Relaxed structures from a DFT study of the 180° domain wall on (10-10) in wurtzite Al0.667Zn0.167Ti0.167N

They can include metastable forms and reference structures, such as a clean host or a free molecule. Learned potentials proposed many of the starting structures, and made any amorphous part.

The alloy with the wall at one place (Al72N108Ti18Zn18), relaxed in r2SCAN+rVV10:
216
Lattice="10.0188 0 -0.0046 0 9.5018 -0.0066 -0.012 1.5681 24.7542" pbc="T T T"
N 2.792 5.404 0.945
N 7.635 5.432 0.893
Al 4.744 5.485 0.947
Al 4.672 8.561 0.923
N 7.769 8.594 0.936
Al 9.754 8.587 0.937
N 2.763 2.267 0.953
Al 4.69 2.275 0.962
N 7.774 2.309 1.008
Al 9.753 2.262 0.979
Zn 9.775 5.471 0.968
N 2.836 8.693 1.013
N 5.321 7.028 1.75
Ti 7.204 0.643 1.831
N 0.248 0.692 1.836
Al 2.182 0.665 1.817
N 5.311 0.704 1.829
N 5.244 3.858 1.833
Al 7.137 3.935 1.805
Al 7.18 6.983 1.832
N 0.292 3.753 1.92
Ti 2.205 3.867 1.874
N 0.152 7.117 1.915
Zn 2.141 7.101 1.894
N 2.793 0.678 3.608
Al 4.675 0.651 3.647
N 7.751 3.908 3.621
N 7.801 0.624 3.674
Al 9.735 0.675 3.66
Al 4.684 3.914 3.662
Al 9.679 3.868 3.683
N 2.798 3.954 3.692
Zn 4.668 7.029 3.662
N 7.757 7.005 3.669
Al 9.674 7.015 3.664
N 2.653 6.998 3.858
N 5.322 2.28 4.485
Ti 7.26 2.281 4.549
N 5.316 8.706 4.527
N 0.044 2.272 4.589
Zn 2.118 2.28 4.6
N 0.215 5.41 4.597
Al 7.145 5.483 4.572
Al 7.135 8.532 4.614
N 0.223 8.621 4.579
Ti 2.207 8.61 4.614
N 5.301 5.333 4.669
Al 2.13 5.435 4.656
Ti 4.64 2.278 6.411
Al 9.698 2.291 6.41
N 7.76 2.376 6.39
Al 4.625 5.493 6.397
N 7.769 5.467 6.406
Al 9.697 5.46 6.407
N 7.788 8.512 6.369
Zn 4.644 8.591 6.386
Al 9.664 8.573 6.395
N 2.712 2.292 6.55
N 2.727 5.42 6.46
N 2.601 8.621 6.49
N 0.258 7.012 7.225
N 0.19 0.699 7.279
N 5.166 0.829 7.291
Ti 7.182 3.908 7.337
Al 7.107 7.062 7.312
Zn 7.133 0.604 7.37
Al 2.128 0.693 7.37
N 0.206 3.864 7.353
Al 2.135 3.886 7.372
N 5.253 3.919 7.395
N 5.249 6.934 7.366
Al 2.128 7.015 7.354
N 7.628 7.04 9.148
Zn 9.675 7.01 9.126
Al 4.639 7.077 9.134
N 2.506 0.71 9.186
Zn 4.559 0.68 9.192
Ti 9.73 0.685 9.187
N 2.719 3.891 9.179
Al 4.609 3.9 9.204
N 7.781 3.858 9.183
Al 9.724 3.896 9.187
N 2.719 7.024 9.16
N 7.805 0.711 9.308
N 5.281 8.558 10.005
N 0.212 2.327 10.118
Al 2.135 2.3 10.068
Al 7.154 2.277 10.091
N 5.288 2.407 10.095
N 0.243 5.382 10.138
Al 2.127 5.478 10.091
N 5.234 5.464 10.109
Ti 7.174 5.5 10.095
Al 2.134 8.603 10.082
Al 7.101 8.624 10.083
N 0.215 8.662 10.157
N 2.778 2.376 11.831
N 2.627 8.54 11.843
Ti 4.687 2.283 11.902
Al 9.651 2.325 11.948
N 7.73 2.403 11.882
Al 9.704 5.448 11.924
N 2.731 5.467 11.907
Al 4.607 5.495 11.948
N 7.768 5.477 11.948
N 7.741 8.535 11.892
Zn 4.617 8.584 11.877
Al 9.669 8.603 11.947
N 0.264 3.873 12.717
Al 2.127 7.051 12.749
Al 2.14 3.883 12.765
N 5.218 3.91 12.801
Al 7.145 3.912 12.795
N 0.198 7.028 12.808
Al 7.132 7.033 12.815
Zn 2.273 10.181 12.787
N 5.371 10.276 12.839
N 5.267 6.942 12.869
Ti 7.405 10.197 12.857
N 9.821 10.22 12.882
N 2.496 3.821 14.62
Zn 0.239 3.791 14.707
Al 5.269 3.817 14.7
N 7.195 3.911 14.652
Al 0.309 7.077 14.689
N 2.252 7.076 14.66
Al 5.324 7.081 14.697
N 7.267 7.067 14.736
N 7.246 10.098 14.731
Al 0.335 10.213 14.712
N 2.237 10.197 14.747
Al 5.348 10.191 14.725
Ti 2.793 5.43 15.531
N 9.717 5.53 15.517
Al 2.817 2.232 15.606
N 4.758 2.247 15.616
Ti 7.861 5.422 15.568
N 4.794 5.469 15.563
N 4.74 8.619 15.597
Al 7.912 8.621 15.61
N 9.771 8.617 15.582
Al 2.818 8.65 15.58
N 9.865 2.182 15.684
Zn 7.908 2.267 15.663
N 2.226 8.668 17.347
Al 0.363 2.229 17.447
N 2.28 2.24 17.439
Al 5.352 2.186 17.423
N 2.453 5.323 17.355
Al 0.351 8.644 17.406
Al 5.335 8.654 17.402
N 7.253 8.663 17.401
N 7.208 5.339 17.469
Zn 0.348 5.397 17.458
Ti 5.202 5.431 17.458
N 7.197 2.238 17.562
Al 7.894 3.749 18.34
Al 2.785 3.778 18.346
N 4.737 3.763 18.338
Ti 7.797 7.05 18.337
N 4.989 7.054 18.344
N 9.632 7.113 18.267
Al 2.82 10.15 18.337
N 9.748 3.738 18.394
Zn 2.776 7.056 18.352
N 4.746 10.157 18.352
Al 7.884 10.207 18.366
N 9.765 10.171 18.352
N 2.243 3.913 20.1
N 2.234 10.073 20.098
Al 0.371 3.771 20.161
Ti 5.287 3.789 20.206
N 7.266 3.804 20.182
Zn 0.385 7.058 20.195
Al 5.287 7.055 20.216
N 7.236 7.065 20.227
Al 5.357 10.14 20.164
N 7.262 10.15 20.169
Al 0.361 10.15 20.168
N 2.376 6.993 20.261
Al 2.818 5.404 21.04
N 4.766 5.42 20.995
Al 2.847 8.597 21.049
Zn 2.798 2.217 21.088
N 4.905 2.209 21.127
Al 7.888 2.187 21.062
N 9.766 2.23 21.081
N 9.726 5.283 21.12
Ti 7.873 5.429 21.085
N 4.777 8.613 21.102
Al 7.891 8.639 21.12
N 9.727 8.695 21.13
N 2.216 8.55 22.833
Al 0.344 2.204 22.907
N 7.303 2.229 22.89
N 2.251 5.345 22.887
Al 0.343 5.406 22.914
N 7.37 5.459 22.93
Al 0.331 8.604 22.892
Al 5.371 8.616 22.924
N 7.273 8.556 22.907
Al 5.354 2.2 22.965
N 2.161 2.345 22.952
Zn 5.306 5.413 22.955
N 9.818 6.992 23.689
Al 2.877 3.782 23.772
Ti 7.796 3.834 23.811
N 9.722 3.826 23.825
Ti 2.787 7.023 23.773
N 4.704 7.095 23.801
Al 7.931 7.055 23.826
Al 7.818 10.118 23.785
Zn 2.808 10.206 23.789
N 4.979 10.157 23.838
N 9.735 10.16 23.804
N 4.808 3.73 23.867

The alloy with the wall at one place (Al72N108Ti18Zn18), relaxed in r2SCAN+rVV10:
216
Lattice="10.0188 0 0.0006 0 9.5018 -0.0064 0.0009 1.5687 24.7578" pbc="T T T"
N 7.586 8.695 0.84
N 2.714 2.348 0.933
Al 9.721 2.346 0.934
Al 4.638 2.365 0.938
N 7.763 5.364 0.945
Al 9.674 5.485 0.925
N 2.714 8.592 0.932
Zn 9.782 8.566 0.949
N 7.756 2.332 0.951
N 2.791 5.46 1.005
Al 4.666 5.49 0.996
Al 4.654 8.587 0.973
Ti 2.165 0.726 1.821
N 5.178 0.74 1.802
Ti 7.166 0.687 1.779
N 0.304 0.809 1.77
N 0.249 3.909 1.791
Al 2.148 3.931 1.832
Al 7.118 3.884 1.842
N 5.245 3.88 1.864
N 0.276 6.93 1.915
Al 2.16 6.99 1.868
Zn 7.141 7.036 1.897
N 5.127 7.061 1.895
N 2.72 3.933 3.605
N 7.757 3.961 3.609
Al 9.706 3.98 3.595
N 2.798 0.598 3.661
N 7.545 0.592 3.667
Zn 9.755 0.564 3.651
Ti 4.742 0.728 3.725
Al 4.607 3.887 3.675
N 2.734 7.014 3.7
Al 4.61 6.964 3.672
Al 9.684 6.993 3.702
N 7.802 6.998 3.795
N 9.806 2.356 4.517
Zn 2.096 2.326 4.622
N 5.164 2.318 4.595
Ti 7.821 2.288 4.569
N 0.247 5.431 4.61
Al 2.151 5.428 4.598
N 5.248 5.434 4.589
Al 7.144 5.456 4.601
Al 2.148 8.55 4.598
N 5.258 8.528 4.606
Al 7.176 8.511 4.595
N 0.282 8.49 4.66
N 2.788 5.34 6.345
Al 4.605 2.326 6.421
Al 4.637 5.389 6.407
N 7.736 5.39 6.408
Al 9.671 5.426 6.424
Al 9.7 8.542 6.429
N 7.721 8.57 6.414
N 2.807 8.694 6.357
N 2.722 2.253 6.519
N 7.634 2.298 6.474
Zn 9.785 2.294 6.544
Ti 4.663 8.564 6.458
N 5.293 0.708 7.24
Al 2.114 0.68 7.313
Ti 7.202 0.691 7.323
Al 2.15 3.872 7.315
N 5.246 3.851 7.338
Al 7.205 6.949 7.309
N 0.226 0.546 7.363
Al 7.121 3.886 7.356
N 0.277 3.977 7.396
N 0.074 6.994 7.354
Zn 2.119 6.952 7.351
N 5.291 6.951 7.352
N 2.614 0.616 9.14
N 2.807 3.796 9.09
N 7.759 3.83 9.134
N 7.737 6.991 9.142
Zn 4.618 0.701 9.226
N 7.798 0.725 9.192
Al 9.748 0.657 9.155
Al 4.678 3.848 9.172
Al 9.671 3.898 9.152
Al 4.652 6.961 9.188
Al 9.684 6.968 9.174
N 2.834 7.11 9.195
N 0.249 2.277 9.925
Ti 2.174 2.27 10.02
N 5.303 5.418 10.019
Al 7.219 5.384 10.025
Zn 2.2 5.452 10.045
Al 2.119 8.547 10.022
N 5.295 2.334 10.074
Al 7.176 2.315 10.067
N 0.019 5.432 10.12
N 5.357 8.502 10.092
N 0.15 8.569 10.094
Ti 7.234 8.582 10.066
N 2.392 2.189 11.911
Al 5.351 2.297 11.944
Al 5.287 5.387 11.911
N 7.276 5.402 11.93
N 2.252 8.57 11.94
N 7.313 2.247 11.956
Zn 0.284 2.286 11.979
Al 0.367 5.382 11.952
N 2.202 5.5 12.024
Al 0.321 8.588 11.975
Al 5.315 8.58 11.981
N 7.279 8.62 12.026
N 4.87 3.841 12.75
Al 2.841 6.981 12.82
N 4.778 7.005 12.81
Ti 7.84 6.952 12.833
N 4.803 10.171 12.843
Al 7.918 10.24 12.84
Al 7.873 3.815 12.864
Zn 2.898 3.898 12.902
N 9.736 3.927 12.91
N 9.733 7.015 12.865
N 9.761 10.072 12.915
Ti 2.819 10.18 12.858
N 2.204 7.007 14.608
Al 5.3 6.959 14.632
Al 0.313 3.842 14.678
Zn 5.366 3.816 14.667
N 7.404 3.838 14.675
N 7.258 6.937 14.683
Al 0.34 7.002 14.687
Al 0.332 10.207 14.683
Al 5.351 10.222 14.677
N 7.282 10.229 14.657
N 2.213 10.271 14.679
N 2.191 3.798 14.831
N 4.643 5.5 15.507
N 4.967 8.579 15.504
N 9.762 2.237 15.605
Al 7.879 2.315 15.58
Ti 2.795 5.436 15.599
Al 7.904 5.35 15.62
N 9.811 5.458 15.59
Zn 2.863 8.607 15.613
Ti 7.77 8.6 15.574
N 9.727 8.604 15.617
N 4.725 2.141 15.664
Al 2.851 2.26 15.652
N 7.325 5.364 17.346
Al 0.355 2.311 17.397
Al 5.302 2.295 17.419
N 7.249 2.278 17.41
Al 0.328 5.407 17.412
Zn 5.342 5.404 17.41
Al 0.392 8.612 17.426
Ti 5.218 8.597 17.424
N 7.227 8.674 17.403
N 2.239 2.262 17.461
N 2.236 5.429 17.506
N 2.259 8.649 17.54
N 9.727 3.84 18.22
Al 7.864 3.905 18.3
N 9.921 7.031 18.292
N 4.651 7.109 18.29
Ti 7.825 10.221 18.336
N 9.756 10.203 18.345
Al 2.858 3.836 18.382
N 4.728 3.75 18.378
Zn 7.86 6.927 18.371
Al 2.776 7.03 18.381
Al 2.814 10.228 18.38
N 4.752 10.235 18.399
Zn 0.373 3.866 20.117
N 7.244 3.904 20.131
N 2.354 3.838 20.181
Al 5.271 3.889 20.154
Ti 0.259 7.021 20.169
N 2.212 7.037 20.22
Zn 5.376 7.016 20.184
Al 0.364 10.235 20.19
N 2.247 10.236 20.19
Al 5.268 10.224 20.213
N 7.22 10.193 20.18
N 7.392 7.063 20.277
N 4.695 5.388 21.033
N 9.679 2.212 21.136
Al 2.862 2.308 21.098
N 4.8 2.286 21.129
Ti 7.806 2.332 21.095
Al 2.848 5.413 21.096
Al 7.846 5.473 21.07
N 9.734 5.488 21.131
Al 2.803 8.636 21.096
Al 7.881 8.614 21.073
N 4.684 8.715 21.122
N 9.778 8.684 21.078
N 7.274 8.747 22.849
Al 0.355 2.292 22.938
N 2.246 2.289 22.913
N 7.234 2.321 22.949
N 2.182 5.359 22.861
Zn 5.306 5.434 22.886
N 7.398 5.382 22.897
Al 0.307 5.452 22.93
Al 0.336 8.645 22.928
N 2.221 8.707 22.868
Ti 5.32 8.668 22.932
Al 5.315 2.328 22.953
N 9.765 10.22 23.703
Al 2.837 3.881 23.758
Al 7.88 3.866 23.813
N 9.776 3.856 23.807
Zn 2.629 7.015 23.812
Ti 7.589 7.006 23.833
N 9.723 7.073 23.777
Al 2.785 10.21 23.784
N 4.737 10.257 23.848
Al 7.912 10.251 23.779
N 4.731 3.802 23.869
N 5.25 7.136 23.969

The alloy with the wall at one place (Al72N108Ti18Zn18), relaxed in r2SCAN+rVV10:
216
Lattice="10.0188 0 0 0 9.5018 0 0.0024 1.5522 24.7588" pbc="T T T"
N 7.586 8.696 0.839
N 2.713 2.347 0.935
N 7.757 2.332 0.95
Al 9.721 2.345 0.934
Al 4.638 2.365 0.938
N 7.763 5.364 0.944
Al 9.674 5.486 0.926
N 2.713 8.593 0.934
Zn 9.782 8.566 0.949
N 2.791 5.46 1.008
Al 4.666 5.49 0.995
Al 4.654 8.588 0.973
Ti 2.165 0.726 1.824
N 5.177 0.741 1.803
Ti 7.166 0.688 1.778
N 0.305 0.809 1.772
N 0.25 3.909 1.791
Al 2.148 3.929 1.833
Al 7.118 3.883 1.84
N 5.244 3.88 1.863
N 0.277 6.932 1.917
Al 2.159 6.991 1.869
Zn 7.141 7.036 1.894
N 5.126 7.061 1.894
N 2.718 3.929 3.608
N 7.761 3.959 3.606
Al 9.71 3.981 3.596
N 2.796 0.6 3.668
N 7.551 0.594 3.664
Zn 9.758 0.56 3.654
Ti 4.742 0.732 3.725
Al 4.606 3.887 3.675
N 2.734 7.015 3.703
Al 4.611 6.963 3.67
Al 9.685 6.994 3.705
N 7.803 6.998 3.791
N 9.814 2.355 4.521
Zn 2.085 2.322 4.626
N 5.166 2.321 4.592
Ti 7.833 2.289 4.567
N 0.248 5.433 4.611
Al 2.149 5.426 4.593
N 5.245 5.433 4.587
Al 7.138 5.455 4.59
N 5.26 8.528 4.598
Al 7.177 8.513 4.588
Al 2.148 8.551 4.601
N 0.284 8.489 4.67
N 2.796 5.334 6.342
Al 4.613 2.332 6.421
Al 4.645 5.389 6.415
N 7.734 5.381 6.39
Al 9.653 5.422 6.426
Al 9.689 8.544 6.443
N 7.722 8.578 6.4
N 2.818 8.689 6.366
N 2.742 2.25 6.532
N 7.647 2.307 6.475
Ti 4.684 8.561 6.455
Zn 9.758 2.28 6.569
N 5.294 0.713 7.204
Al 2.127 0.676 7.304
Ti 7.22 0.692 7.318
Al 2.143 3.864 7.282
N 5.244 3.852 7.324
Al 7.145 3.889 7.327
Zn 2.17 6.96 7.288
N 5.313 6.952 7.319
Al 7.298 6.954 7.295
N 0.226 0.543 7.364
N 0.254 3.971 7.363
N 9.985 6.987 7.367
N 2.267 0.622 9.213
Al 0.324 0.671 9.226
N 7.411 0.704 9.222
N 2.265 3.792 9.171
N 7.284 3.839 9.207
Al 0.347 3.867 9.221
Al 5.345 3.872 9.224
Al 0.348 6.962 9.202
Al 5.326 6.968 9.226
N 7.302 6.99 9.201
N 2.185 7.091 9.239
Zn 5.253 0.657 9.252
N 9.777 2.264 9.989
Ti 2.849 2.273 10.074
N 4.775 2.337 10.126
Al 7.928 2.322 10.104
N 4.907 5.427 10.095
Al 7.877 5.383 10.077
N 9.749 5.417 10.133
Zn 2.867 5.468 10.134
Al 2.849 8.542 10.078
N 4.752 8.483 10.146
Ti 7.838 8.587 10.094
N 9.745 8.584 10.155
N 2.348 2.193 11.913
Zn 0.322 2.287 11.943
Al 5.387 2.297 11.922
N 7.31 2.25 11.906
Al 0.374 5.379 11.935
Al 5.323 5.393 11.906
N 7.288 5.415 11.907
N 2.259 8.576 11.932
Al 5.292 8.574 11.928
N 2.192 5.505 12.005
Al 0.354 8.593 11.965
N 7.236 8.63 11.964
N 4.903 3.837 12.749
Al 2.846 6.976 12.831
N 4.792 7.003 12.826
Ti 7.822 6.972 12.829
N 4.803 10.178 12.837
Al 7.906 10.235 12.829
Al 7.866 3.819 12.868
Zn 2.915 3.906 12.898
N 9.734 3.929 12.901
N 9.722 7.02 12.851
N 9.755 10.064 12.913
Ti 2.82 10.192 12.873
N 2.197 7.008 14.609
Al 5.297 6.963 14.636
N 7.279 10.23 14.646
Al 0.312 3.842 14.667
Zn 5.363 3.816 14.669
N 7.403 3.838 14.675
N 7.259 6.941 14.681
Al 0.331 7.002 14.679
Al 0.323 10.207 14.678
Al 5.346 10.222 14.67
N 2.206 10.272 14.684
N 2.193 3.799 14.824
N 4.64 5.501 15.512
N 4.964 8.584 15.509
N 9.76 2.239 15.601
Al 7.879 2.314 15.577
Ti 2.792 5.436 15.599
Al 7.905 5.351 15.618
N 9.811 5.457 15.586
Zn 2.86 8.606 15.615
Ti 7.768 8.604 15.574
N 9.721 8.604 15.617
N 4.723 2.141 15.664
Al 2.849 2.263 15.653
N 7.324 5.365 17.343
Al 0.353 2.313 17.395
Al 5.3 2.295 17.418
N 7.248 2.278 17.407
Al 0.326 5.408 17.409
Zn 5.341 5.405 17.411
Al 0.389 8.612 17.425
Ti 5.217 8.599 17.426
N 7.227 8.676 17.403
N 2.237 2.264 17.461
N 2.234 5.429 17.505
N 2.256 8.65 17.54
N 9.725 3.841 18.218
Al 7.862 3.906 18.298
N 9.92 7.031 18.291
N 4.649 7.11 18.291
Ti 7.824 10.223 18.336
N 9.755 10.204 18.343
Al 2.857 3.837 18.383
N 4.727 3.75 18.378
Zn 7.858 6.927 18.371
Al 2.774 7.031 18.381
Al 2.811 10.229 18.379
N 4.75 10.236 18.4
Zn 0.372 3.867 20.116
N 7.243 3.905 20.13
N 2.353 3.839 20.182
Al 5.27 3.889 20.154
Ti 0.258 7.021 20.169
N 2.21 7.037 20.22
Zn 5.374 7.016 20.184
Al 0.362 10.236 20.19
N 2.246 10.237 20.19
Al 5.266 10.225 20.213
N 7.219 10.193 20.18
N 7.391 7.063 20.277
N 4.694 5.388 21.033
N 9.678 2.212 21.135
Al 2.861 2.309 21.098
N 4.799 2.287 21.129
Ti 7.805 2.332 21.094
Al 2.847 5.413 21.097
Al 7.845 5.474 21.069
N 9.733 5.489 21.131
Al 2.802 8.637 21.097
Al 7.88 8.615 21.072
N 4.683 8.716 21.122
N 9.777 8.685 21.077
N 7.274 8.748 22.849
Al 0.355 2.293 22.937
N 2.246 2.289 22.914
N 7.234 2.321 22.949
N 2.182 5.359 22.862
Zn 5.305 5.434 22.886
N 7.398 5.382 22.896
Al 0.307 5.453 22.93
Al 0.336 8.646 22.928
N 2.22 8.707 22.869
Ti 5.319 8.669 22.932
Al 5.314 2.329 22.953
N 9.765 10.22 23.703
Al 2.837 3.881 23.759
Al 7.88 3.866 23.812
N 9.776 3.856 23.806
Zn 2.631 7.016 23.814
Ti 7.59 7.006 23.832
N 9.723 7.074 23.777
Al 2.784 10.211 23.785
N 4.737 10.258 23.848
Al 7.912 10.252 23.778
N 4.73 3.802 23.869
N 5.246 7.136 23.968

The alloy with the wall at one place (Al72N108Ti18Zn18), relaxed in r2SCAN+rVV10:
216
Lattice="10.0188 0 0 0 9.5018 0 0.0024 1.5522 24.7588" pbc="T T T"
N 7.596 8.698 0.843
Al 9.731 2.348 0.937
N 2.725 2.351 0.938
Al 4.65 2.368 0.942
N 7.775 5.368 0.948
Al 9.685 5.488 0.928
N 2.725 8.595 0.937
N 7.767 2.335 0.954
N 2.803 5.463 1.01
Al 4.677 5.493 1
Al 4.665 8.59 0.977
Zn 9.793 8.569 0.952
Ti 2.176 0.729 1.826
N 5.189 0.743 1.806
Ti 7.178 0.69 1.782
N 0.314 0.812 1.773
N 0.26 3.912 1.793
Al 2.159 3.934 1.836
Al 7.128 3.887 1.845
N 5.256 3.883 1.867
N 0.287 6.933 1.918
Al 2.171 6.993 1.873
Zn 7.151 7.039 1.9
N 5.138 7.064 1.899
N 2.731 3.936 3.609
N 7.767 3.965 3.612
Al 9.716 3.984 3.596
N 2.81 0.603 3.665
N 7.554 0.595 3.671
Zn 9.763 0.568 3.652
Ti 4.754 0.732 3.728
Al 4.618 3.891 3.678
N 2.744 7.018 3.705
Al 4.62 6.968 3.675
Al 9.694 6.997 3.704
N 7.813 7.002 3.797
N 9.817 2.36 4.517
Zn 2.103 2.329 4.626
N 5.178 2.323 4.597
Ti 7.829 2.293 4.572
N 0.257 5.435 4.612
Al 2.161 5.431 4.601
N 5.259 5.438 4.592
Al 7.154 5.461 4.604
N 5.268 8.53 4.611
Al 7.186 8.514 4.599
Al 2.16 8.555 4.602
N 0.293 8.495 4.661
N 2.798 5.342 6.348
Al 4.615 2.33 6.42
Al 4.647 5.395 6.408
N 7.745 5.396 6.411
Al 9.679 5.429 6.422
Al 9.709 8.548 6.428
N 7.732 8.572 6.417
N 2.818 8.702 6.363
N 2.733 2.258 6.522
N 7.644 2.307 6.476
Zn 9.793 2.297 6.54
Ti 4.671 8.566 6.462
N 5.303 0.712 7.239
Al 2.125 0.688 7.324
Ti 7.215 0.696 7.322
Al 2.158 3.876 7.319
N 5.257 3.857 7.337
N 0.081 6.999 7.349
Al 7.221 6.952 7.32
N 0.237 0.552 7.364
Al 7.135 3.893 7.362
N 0.284 3.979 7.395
Zn 2.127 6.954 7.356
N 5.303 6.954 7.363
N 2.809 3.797 9.097
N 7.759 3.843 9.144
Al 9.682 3.895 9.148
N 2.619 0.637 9.154
Zn 4.631 0.7 9.208
N 7.8 0.723 9.185
Al 9.769 0.665 9.156
Al 4.687 3.853 9.16
Al 4.646 6.955 9.189
N 7.748 6.994 9.159
Al 9.71 6.978 9.165
N 2.826 7.108 9.193
N 0.276 2.281 9.945
Ti 2.187 2.289 10.045
N 5.288 2.337 10.084
Al 7.155 2.322 10.093
N 0.102 5.434 10.105
N 5.292 5.418 10.057
Al 7.173 5.383 10.052
Zn 2.151 5.461 10.106
N 5.343 8.498 10.141
N 0.208 8.576 10.099
Al 2.147 8.552 10.053
Ti 7.208 8.59 10.068
N 2.838 2.212 11.882
N 7.679 2.241 11.876
Al 4.74 2.299 11.881
Zn 9.695 2.299 11.923
Al 4.678 5.383 11.883
N 7.754 5.396 11.873
Al 9.703 5.386 11.913
N 2.77 8.555 11.902
Al 4.671 8.581 11.922
N 7.798 8.65 11.938
Al 9.73 8.588 11.911
N 2.86 5.529 11.976
N 5.323 3.846 12.683
Al 7.199 3.797 12.806
Zn 2.2 3.905 12.822
N 0.144 7.01 12.8
Al 2.134 6.976 12.768
N 5.357 7.017 12.769
Ti 7.28 6.968 12.786
Ti 2.216 10.189 12.834
N 5.225 10.166 12.79
Al 7.15 10.244 12.76
N 0.149 3.928 12.89
N 0.299 10.07 12.857
N 2.193 7.001 14.646
Al 0.302 3.844 14.709
Zn 5.287 3.814 14.688
N 7.429 3.838 14.657
Al 0.313 6.993 14.697
Al 5.325 6.974 14.674
N 7.315 6.95 14.718
Al 0.355 10.201 14.741
Al 5.311 10.214 14.684
N 7.293 10.223 14.662
N 2.265 10.274 14.736
N 2.208 3.802 14.892
N 4.671 5.509 15.503
N 4.949 8.581 15.51
N 9.769 2.23 15.616
Al 7.891 2.313 15.551
Al 7.915 5.34 15.612
Ti 2.813 5.441 15.598
N 9.806 5.454 15.606
Zn 2.87 8.589 15.621
Ti 7.794 8.615 15.572
N 9.744 8.611 15.618
N 4.738 2.145 15.675
Al 2.872 2.267 15.68
N 7.335 5.359 17.344
Al 0.368 2.311 17.412
Al 5.325 2.297 17.428
N 7.267 2.277 17.401
Al 0.343 5.408 17.418
Zn 5.359 5.404 17.419
Al 0.407 8.61 17.438
Ti 5.231 8.598 17.432
N 7.239 8.677 17.405
N 2.25 2.262 17.482
N 2.252 5.432 17.512
N 2.271 8.648 17.553
N 9.741 3.841 18.226
Al 7.877 3.903 18.298
N 9.931 7.03 18.296
N 4.666 7.111 18.295
Ti 7.836 10.224 18.336
Al 2.869 3.839 18.39
N 4.74 3.751 18.381
Zn 7.869 6.924 18.368
Al 2.789 7.03 18.39
Al 2.826 10.227 18.391
N 4.766 10.236 18.404
N 9.769 10.201 18.35
Zn 0.386 3.867 20.124
N 7.256 3.904 20.132
N 2.367 3.84 20.189
Al 5.284 3.89 20.159
Ti 0.27 7.022 20.174
N 2.223 7.037 20.228
Zn 5.39 7.017 20.191
Al 0.375 10.235 20.196
N 2.259 10.237 20.199
Al 5.281 10.225 20.219
N 7.232 10.194 20.183
N 7.406 7.063 20.278
N 4.707 5.389 21.037
N 9.691 2.212 21.139
Al 2.874 2.31 21.104
N 4.812 2.288 21.133
Ti 7.818 2.332 21.098
Al 2.86 5.414 21.103
Al 7.858 5.473 21.072
N 9.745 5.489 21.135
Al 2.815 8.637 21.103
Al 7.893 8.615 21.075
N 4.696 8.716 21.126
N 9.789 8.684 21.082
Al 0.367 2.294 22.942
N 2.257 2.291 22.919
N 2.194 5.361 22.867
Zn 5.318 5.436 22.89
N 7.41 5.384 22.899
Al 0.319 5.454 22.934
Al 0.347 8.647 22.932
N 2.232 8.709 22.874
Ti 5.331 8.67 22.937
N 7.286 8.749 22.852
Al 5.326 2.33 22.957
N 7.246 2.322 22.953
N 9.776 10.221 23.706
Al 2.849 3.883 23.764
Al 7.89 3.867 23.816
N 9.787 3.858 23.81
Zn 2.642 7.017 23.817
Ti 7.601 7.008 23.835
N 9.735 7.075 23.78
Al 2.796 10.212 23.79
Al 7.923 10.253 23.781
N 4.743 3.804 23.873
N 4.749 10.259 23.852
N 5.26 7.138 23.973
